Relaxed structures: Im-3m Fe(110) on P-6m2 WN(0001)

6 cells of Fe(110) on 5 of WN(0001), with [1-1-1] along [1-100]; the film is strained by +1.7% and −0.4% in the plane and −0.7% along its normal. The learned potential PET-MAD placed the film on the substrate, for up to three pairs of terminations. DFT then relaxed up to 6 Å on each side of the interface, with the rest of the substrate held and the rest of the film rigid, and the same atoms of each slab alone.

The interface (Fe36N20W20), relaxed in r2SCAN+rVV10:
76
Lattice="0 4.9275 0 -7.1122 -2.4637 0 0 0 35.84" pbc="T T F"
N -7.106 -0.816 6.9
N -4.261 -0.817 6.9
N -5.683 1.647 6.9
N -2.838 1.647 6.9
N -1.416 4.111 6.9
W -7.107 -2.46 8.03
W -5.684 0.004 8.03
W -2.84 0.004 8.03
W -4.262 2.468 8.03
W -1.417 2.468 8.03
N -7.11 -0.819 9.567
N -4.265 -0.819 9.567
N -5.687 1.645 9.567
N -2.842 1.645 9.567
N -1.42 4.109 9.567
W -7.111 -2.462 10.938
W -5.688 0.002 10.938
W -2.843 0.002 10.938
W -4.266 2.466 10.938
W -1.421 2.466 10.938
N -4.271 -0.821 12.375
N -5.695 1.649 12.376
N -2.851 1.643 12.38
N -0.002 1.644 12.381
N -1.427 4.104 12.375
W -5.692 0.004 13.815
W -2.855 -0.003 13.819
W -4.279 2.455 13.817
W -1.432 2.454 13.806
W -0.009 4.922 13.812
N -7.095 -0.82 15.183
N -4.281 -0.828 15.18
N -2.861 1.627 15.21
N -5.713 1.653 15.195
N -1.443 4.09 15.184
W -5.652 0.046 16.705
W -2.864 -0.047 16.728
W -0.08 0.038 16.69
W -4.29 2.445 16.697
W -1.407 2.404 16.664
Fe -4.217 -1.091 18.887
Fe -6.66 -0.374 18.892
Fe -1.768 0.63 18.915
Fe -4.148 1.321 18.918
Fe -6.445 2.077 18.936
Fe -1.867 3.133 18.911
Fe -3.006 -0.272 20.929
Fe -5.379 0.518 20.936
Fe -0.638 1.354 20.943
Fe -3.008 2.185 20.939
Fe -5.367 2.997 20.934
Fe -0.632 3.821 20.944
Fe -4.193 -1.109 22.935
Fe -6.564 -0.29 22.942
Fe -1.826 0.535 22.942
Fe -4.194 1.351 22.939
Fe -6.561 2.171 22.934
Fe -1.825 3.002 22.935
Fe -3.009 -0.289 24.942
Fe -5.38 0.532 24.942
Fe -0.638 1.354 24.942
Fe -3.009 2.175 24.942
Fe -5.38 2.996 24.942
Fe -0.638 3.817 24.942
Fe -4.194 -1.11 26.946
Fe -6.565 -0.289 26.946
Fe -1.823 0.533 26.946
Fe -4.194 1.354 26.946
Fe -6.565 2.175 26.946
Fe -1.823 2.996 26.946
Fe -3.009 -0.289 28.95
Fe -5.38 0.532 28.95
Fe -0.638 1.354 28.95
Fe -3.009 2.175 28.95
Fe -5.38 2.996 28.95
Fe -0.638 3.817 28.95

The strained slab of Im-3m Fe(110) alone (Fe36), relaxed in r2SCAN+rVV10:
36
Lattice="0 4.9275 0 -7.1122 -2.4637 0 0 0 23.04" pbc="T T F"
Fe -4.201 -1.113 6.526
Fe -6.572 -0.292 6.526
Fe -1.83 0.529 6.526
Fe -4.201 1.35 6.526
Fe -6.572 2.172 6.526
Fe -1.83 2.993 6.526
Fe -3.016 -0.292 8.509
Fe -5.386 0.529 8.509
Fe -0.645 1.35 8.509
Fe -3.016 2.172 8.509
Fe -5.386 2.993 8.509
Fe -0.645 3.814 8.509
Fe -4.201 -1.113 10.519
Fe -6.572 -0.292 10.519
Fe -1.83 0.529 10.519
Fe -4.201 1.35 10.519
Fe -6.572 2.172 10.519
Fe -1.83 2.993 10.519
Fe -3.016 -0.292 12.522
Fe -5.386 0.529 12.522
Fe -0.645 1.35 12.522
Fe -3.016 2.172 12.522
Fe -5.386 2.993 12.522
Fe -0.645 3.814 12.522
Fe -4.201 -1.113 14.526
Fe -6.572 -0.292 14.526
Fe -1.83 0.529 14.526
Fe -4.201 1.35 14.526
Fe -6.572 2.172 14.526
Fe -1.83 2.993 14.526
Fe -3.016 -0.292 16.529
Fe -5.386 0.529 16.529
Fe -0.645 1.35 16.529
Fe -3.016 2.172 16.529
Fe -5.386 2.993 16.529
Fe -0.645 3.814 16.529
